Relaxed structures from a DFT study of CHCHCCHCH adsorbed on Si-terminated NiSi2(111)

They can include metastable forms and reference structures, such as a clean host or a free molecule. Learned potentials proposed many of the starting structures, and made any amorphous part.

A slab (C5H4Ni36Si72), relaxed in rev-vdW-DF2 with the first 54 atoms held:
117
Lattice="11.5344 0 0 -5.7672 9.9891 0 0 0 27.5" pbc="T T F"
Si 0 2.22 6
Si 3.845 2.22 6
Si 7.69 2.22 6
Si -1.922 5.55 6
Si 1.922 5.55 6
Si 5.767 5.55 6
Si -3.845 8.879 6
Si 0 8.879 6
Si 3.845 8.879 6
Ni 1.922 1.11 6.785
Ni 5.767 1.11 6.785
Ni 9.612 1.11 6.785
Ni 0 4.44 6.785
Ni 3.845 4.44 6.785
Ni 7.69 4.44 6.785
Ni -1.922 7.769 6.785
Ni 1.922 7.769 6.785
Ni 5.767 7.769 6.785
Si 0 0 7.57
Si 3.845 0 7.57
Si 7.69 0 7.57
Si -1.922 3.33 7.57
Si 1.922 3.33 7.57
Si 5.767 3.33 7.57
Si -3.845 6.659 7.57
Si 0 6.659 7.57
Si 3.845 6.659 7.57
Si 1.922 1.11 9.139
Si 5.767 1.11 9.139
Si 9.612 1.11 9.139
Si 0 4.44 9.139
Si 3.845 4.44 9.139
Si 7.69 4.44 9.139
Si -1.922 7.769 9.139
Si 1.922 7.769 9.139
Si 5.767 7.769 9.139
Ni 0 0 9.924
Ni 3.845 0 9.924
Ni 7.69 0 9.924
Ni -1.922 3.33 9.924
Ni 1.922 3.33 9.924
Ni 5.767 3.33 9.924
Ni -3.845 6.659 9.924
Ni 0 6.659 9.924
Ni 3.845 6.659 9.924
Si 0 2.22 10.709
Si 3.845 2.22 10.709
Si 7.69 2.22 10.709
Si -1.922 5.55 10.709
Si 1.922 5.55 10.709
Si 5.767 5.55 10.709
Si -3.845 8.879 10.709
Si 0 8.879 10.709
Si 3.845 8.879 10.709
Si -1.899 3.306 12.282
Si 1.952 3.311 12.276
Si 5.805 3.305 12.283
Si -3.815 6.636 12.274
Si 0.017 6.645 12.266
Si 3.89 6.645 12.267
Si -5.736 9.969 12.276
Si -1.893 9.967 12.275
Si 1.953 9.971 12.284
Ni 1.955 5.555 13.016
Ni 0.03 2.198 13.061
Ni 3.877 2.196 13.057
Ni 7.723 2.196 13.085
Ni -1.899 5.527 13.069
Ni 5.809 5.525 13.069
Ni -3.813 8.851 13.052
Ni 0.025 8.851 13.066
Ni 3.885 8.853 13.069
Si 1.956 1.079 13.845
Si 0.046 4.427 13.787
Si 3.866 4.425 13.786
Si 5.793 1.082 13.855
Si 9.654 1.082 13.859
Si 7.726 4.409 13.897
Si -1.896 7.742 13.87
Si 5.809 7.74 13.871
Si 1.957 7.755 13.856
Si -1.889 5.494 15.449
Si 1.973 5.54 15.386
Si 5.834 5.494 15.45
Si -3.795 8.867 15.432
Si 7.741 2.141 15.492
Si 0.066 2.176 15.456
Si 3.878 2.176 15.453
Si 0.027 8.819 15.454
Si 3.917 8.821 15.457
Ni 0.082 4.417 16.045
Ni 3.864 4.417 16.044
Ni 5.794 1.043 16.155
Ni 9.686 1.045 16.161
Ni 1.972 1.069 16.159
Ni 7.739 4.344 16.211
Ni -1.909 7.699 16.189
Ni 1.972 7.745 16.166
Ni 5.855 7.701 16.19
Si -1.824 3.275 16.875
Si 1.971 3.32 16.867
Si 5.77 3.271 16.873
Si 0.051 6.605 16.881
Si 3.893 6.606 16.881
Si -5.705 9.93 16.91
Si -1.887 9.93 16.904
Si 1.971 9.96 16.911
Si -3.795 6.594 16.995
C 7.734 5.105 18.17
C -1.667 3.897 18.624
C 5.604 3.891 18.622
C -2.593 4.805 18.985
C 6.526 4.803 18.983
H -0.811 3.662 19.264
H 4.747 3.654 19.26
H -2.53 5.311 19.961
H 6.459 5.309 19.958

A slab (C5H4Ni36Si72), relaxed in rev-vdW-DF2 with the first 54 atoms held:
117
Lattice="11.5344 0 0 -5.7672 9.9891 0 0 0 27.5" pbc="T T F"
Si 0 2.22 6
Si 3.845 2.22 6
Si 7.69 2.22 6
Si -1.922 5.55 6
Si 1.922 5.55 6
Si 5.767 5.55 6
Si -3.845 8.879 6
Si 0 8.879 6
Si 3.845 8.879 6
Ni 1.922 1.11 6.785
Ni 5.767 1.11 6.785
Ni 9.612 1.11 6.785
Ni 0 4.44 6.785
Ni 3.845 4.44 6.785
Ni 7.69 4.44 6.785
Ni -1.922 7.769 6.785
Ni 1.922 7.769 6.785
Ni 5.767 7.769 6.785
Si 0 0 7.57
Si 3.845 0 7.57
Si 7.69 0 7.57
Si -1.922 3.33 7.57
Si 1.922 3.33 7.57
Si 5.767 3.33 7.57
Si -3.845 6.659 7.57
Si 0 6.659 7.57
Si 3.845 6.659 7.57
Si 1.922 1.11 9.139
Si 5.767 1.11 9.139
Si 9.612 1.11 9.139
Si 0 4.44 9.139
Si 3.845 4.44 9.139
Si 7.69 4.44 9.139
Si -1.922 7.769 9.139
Si 1.922 7.769 9.139
Si 5.767 7.769 9.139
Ni 0 0 9.924
Ni 3.845 0 9.924
Ni 7.69 0 9.924
Ni -1.922 3.33 9.924
Ni 1.922 3.33 9.924
Ni 5.767 3.33 9.924
Ni -3.845 6.659 9.924
Ni 0 6.659 9.924
Ni 3.845 6.659 9.924
Si 0 2.22 10.709
Si 3.845 2.22 10.709
Si 7.69 2.22 10.709
Si -1.922 5.55 10.709
Si 1.922 5.55 10.709
Si 5.767 5.55 10.709
Si -3.845 8.879 10.709
Si 0 8.879 10.709
Si 3.845 8.879 10.709
Si -1.881 3.315 12.281
Si 1.961 3.316 12.274
Si 5.813 3.289 12.273
Si -3.802 6.629 12.276
Si 3.878 6.642 12.274
Si 0.034 6.651 12.285
Si -5.74 9.985 12.275
Si -1.892 9.972 12.27
Si 1.948 9.988 12.271
Ni 3.884 2.19 13.049
Ni 5.813 5.493 13.038
Ni 3.856 8.883 13.044
Ni 0.044 2.207 13.055
Ni 7.746 2.203 13.099
Ni -1.884 5.533 13.076
Ni 1.968 5.539 13.06
Ni -3.809 8.859 13.058
Ni 0.029 8.885 13.062
Si 5.785 7.744 13.694
Si -1.879 7.76 13.843
Si 1.961 1.092 13.852
Si 5.816 1.108 13.89
Si 9.674 1.094 13.905
Si 0.052 4.418 13.856
Si 3.881 4.404 13.85
Si 7.747 4.413 13.908
Si 1.943 7.763 13.856
Si 3.865 2.16 15.43
Si 2.008 5.536 15.45
Si 5.836 5.454 15.401
Si -3.815 8.857 15.443
Si 0.077 2.205 15.458
Si 7.801 2.199 15.496
Si -1.821 5.532 15.467
Si 0.056 8.912 15.451
Si 3.879 8.867 15.457
Ni 5.76 7.68 15.9
Ni -1.863 7.784 16.137
Ni 1.958 1.063 16.152
Ni 9.735 1.063 16.229
Ni 5.848 1.155 16.208
Ni 0.1 4.434 16.16
Ni 3.919 4.372 16.157
Ni 7.829 4.433 16.243
Ni 1.949 7.773 16.158
Si -3.826 6.691 16.768
Si 3.91 0.009 16.916
Si -1.774 3.283 16.946
Si 2.004 3.279 16.917
Si 3.893 6.625 16.864
Si 0.044 6.659 16.884
Si 1.997 9.978 16.944
Si 5.826 3.37 17.003
Si -5.641 9.782 16.99
C 7.065 4.173 18.184
C 6.94 6.679 18.481
C 6.156 9.115 18.746
H 7.534 3.377 18.789
C 6.795 5.399 18.95
C 6.523 7.88 19.204
H -5.626 9.845 19.528
H 6.412 5.251 19.973
H 6.493 7.747 20.296

A slab (C5H4Ni36Si72), relaxed in rev-vdW-DF2 with the first 54 atoms held:
117
Lattice="11.5344 0 0 -5.7672 9.9891 0 0 0 27.5" pbc="T T F"
Si 0 2.22 6
Si 3.845 2.22 6
Si 7.69 2.22 6
Si -1.922 5.55 6
Si 1.922 5.55 6
Si 5.767 5.55 6
Si -3.845 8.879 6
Si 0 8.879 6
Si 3.845 8.879 6
Ni 1.922 1.11 6.785
Ni 5.767 1.11 6.785
Ni 9.612 1.11 6.785
Ni 0 4.44 6.785
Ni 3.845 4.44 6.785
Ni 7.69 4.44 6.785
Ni -1.922 7.769 6.785
Ni 1.922 7.769 6.785
Ni 5.767 7.769 6.785
Si 0 0 7.57
Si 3.845 0 7.57
Si 7.69 0 7.57
Si -1.922 3.33 7.57
Si 1.922 3.33 7.57
Si 5.767 3.33 7.57
Si -3.845 6.659 7.57
Si 0 6.659 7.57
Si 3.845 6.659 7.57
Si 1.922 1.11 9.139
Si 5.767 1.11 9.139
Si 9.612 1.11 9.139
Si 0 4.44 9.139
Si 3.845 4.44 9.139
Si 7.69 4.44 9.139
Si -1.922 7.769 9.139
Si 1.922 7.769 9.139
Si 5.767 7.769 9.139
Ni 0 0 9.924
Ni 3.845 0 9.924
Ni 7.69 0 9.924
Ni -1.922 3.33 9.924
Ni 1.922 3.33 9.924
Ni 5.767 3.33 9.924
Ni -3.845 6.659 9.924
Ni 0 6.659 9.924
Ni 3.845 6.659 9.924
Si 0 2.22 10.709
Si 3.845 2.22 10.709
Si 7.69 2.22 10.709
Si -1.922 5.55 10.709
Si 1.922 5.55 10.709
Si 5.767 5.55 10.709
Si -3.845 8.879 10.709
Si 0 8.879 10.709
Si 3.845 8.879 10.709
Si -1.888 3.317 12.282
Si 1.95 3.314 12.269
Si 5.799 3.295 12.263
Si -3.795 6.649 12.276
Si 0.033 6.665 12.283
Si 3.871 6.654 12.266
Si -5.729 9.976 12.284
Si -1.874 9.966 12.285
Si 1.953 9.974 12.285
Ni 3.877 2.198 13.041
Ni 1.959 5.543 13.033
Ni 5.802 5.518 13.007
Ni 0.038 2.208 13.061
Ni 7.714 2.207 13.058
Ni -1.881 5.543 13.068
Ni -3.794 8.861 13.069
Ni 0.046 8.874 13.13
Ni 3.878 8.862 13.07
Si 1.96 1.095 13.846
Si 9.642 1.102 13.829
Si 0.051 4.429 13.84
Si 3.874 4.421 13.797
Si 7.736 4.419 13.823
Si 5.81 7.743 13.783
Si 5.805 1.117 13.911
Si 1.977 7.747 13.912
Si -1.877 7.751 13.908
Si 5.825 5.497 15.31
Si 3.865 2.186 15.416
Si 1.966 5.531 15.41
Si 0.054 2.226 15.453
Si 7.75 2.225 15.466
Si -1.827 5.544 15.464
Si 3.941 8.841 15.47
Si -3.738 8.877 15.47
Si 0.125 8.906 15.535
Ni 5.898 7.68 16.047
Ni 1.96 1.095 16.146
Ni 9.669 1.095 16.1
Ni 0.078 4.44 16.145
Ni 3.903 4.431 16.09
Ni 7.761 4.465 16.119
Ni 5.827 1.179 16.24
Ni 2.072 7.73 16.248
Ni -1.802 7.783 16.232
Si 3.904 0.043 16.947
Si -1.821 3.293 16.917
Si 2 3.317 16.891
Si 0.123 6.641 16.93
Si -3.726 6.659 16.912
Si -5.714 9.93 16.857
Si 7.78 0.01 16.968
Si 5.767 3.429 16.976
Si 4.009 6.569 16.966
C 6.802 4.555 18.048
C 5.561 6.98 18.018
C 6.617 5.989 18.434
C 5.57 9.428 18.64
H 7.488 4.059 18.747
C 5.475 8.12 18.962
H 11.234 0.199 19.421
H 6.973 6.186 19.456
H 5.338 7.834 20.016

A slab (C5H4Ni36Si72), relaxed in rev-vdW-DF2 with the first 54 atoms held:
117
Lattice="11.5344 0 0 -5.7672 9.9891 0 0 0 27.5" pbc="T T F"
Si 0 2.22 6
Si 3.845 2.22 6
Si 7.69 2.22 6
Si -1.922 5.55 6
Si 1.922 5.55 6
Si 5.767 5.55 6
Si -3.845 8.879 6
Si 0 8.879 6
Si 3.845 8.879 6
Ni 1.922 1.11 6.785
Ni 5.767 1.11 6.785
Ni 9.612 1.11 6.785
Ni 0 4.44 6.785
Ni 3.845 4.44 6.785
Ni 7.69 4.44 6.785
Ni -1.922 7.769 6.785
Ni 1.922 7.769 6.785
Ni 5.767 7.769 6.785
Si 0 0 7.57
Si 3.845 0 7.57
Si 7.69 0 7.57
Si -1.922 3.33 7.57
Si 1.922 3.33 7.57
Si 5.767 3.33 7.57
Si -3.845 6.659 7.57
Si 0 6.659 7.57
Si 3.845 6.659 7.57
Si 1.922 1.11 9.139
Si 5.767 1.11 9.139
Si 9.612 1.11 9.139
Si 0 4.44 9.139
Si 3.845 4.44 9.139
Si 7.69 4.44 9.139
Si -1.922 7.769 9.139
Si 1.922 7.769 9.139
Si 5.767 7.769 9.139
Ni 0 0 9.924
Ni 3.845 0 9.924
Ni 7.69 0 9.924
Ni -1.922 3.33 9.924
Ni 1.922 3.33 9.924
Ni 5.767 3.33 9.924
Ni -3.845 6.659 9.924
Ni 0 6.659 9.924
Ni 3.845 6.659 9.924
Si 0 2.22 10.709
Si 3.845 2.22 10.709
Si 7.69 2.22 10.709
Si -1.922 5.55 10.709
Si 1.922 5.55 10.709
Si 5.767 5.55 10.709
Si -3.845 8.879 10.709
Si 0 8.879 10.709
Si 3.845 8.879 10.709
Si -1.887 3.308 12.281
Si 1.95 3.315 12.274
Si 5.819 3.319 12.268
Si 0.003 6.622 12.265
Si 3.875 6.646 12.275
Si -3.824 6.657 12.285
Si -5.736 9.977 12.286
Si -1.89 9.969 12.272
Si 1.958 9.96 12.274
Ni 3.896 2.215 13.031
Ni 1.939 5.537 13.039
Ni 0.027 8.826 13.03
Ni 0.046 2.205 13.084
Ni 7.739 2.192 13.053
Ni -1.929 5.525 13.086
Ni 5.797 5.527 13.057
Ni -3.803 8.886 13.09
Ni 3.877 8.86 13.061
Si 5.813 1.068 13.78
Si 3.869 4.43 13.82
Si 1.96 7.745 13.849
Si 5.804 7.749 13.839
Si 1.98 1.116 13.861
Si 9.661 1.084 13.873
Si 0.012 4.434 13.859
Si 7.693 4.396 13.906
Si -1.898 7.745 13.883
Si 3.961 2.219 15.375
Si 1.931 5.53 15.409
Si 0.074 8.781 15.399
Si 7.769 2.139 15.453
Si 0.067 2.208 15.488
Si -1.962 5.514 15.483
Si 5.803 5.518 15.468
Si 3.891 8.833 15.466
Si -3.783 8.904 15.49
Ni 5.846 0.99 16.036
Ni 2.065 1.194 16.15
Ni 3.863 4.436 16.096
Ni 5.831 7.748 16.113
Ni 9.71 1.052 16.177
Ni 7.653 4.34 16.229
Ni -0.025 4.443 16.162
Ni 1.975 7.712 16.164
Ni -1.903 7.751 16.204
Si 9.615 3.267 16.922
Si 1.931 3.395 16.879
Si 3.913 6.638 16.896
Si 7.696 6.603 16.939
Si 0.027 6.652 16.891
Si 1.978 9.95 16.909
Si -5.621 9.98 16.924
Si -1.822 9.979 16.912
Si 5.698 3.145 16.961
C 3.05 1.019 18.237
C 4.875 2.866 18.609
C -4.998 9.93 18.688
C 3.835 2.031 18.952
C 1.991 0.394 19.06
H 5.207 3.536 19.414
H 5.906 9.461 19.452
H 3.477 2.158 19.984
H 2.256 0.306 20.125
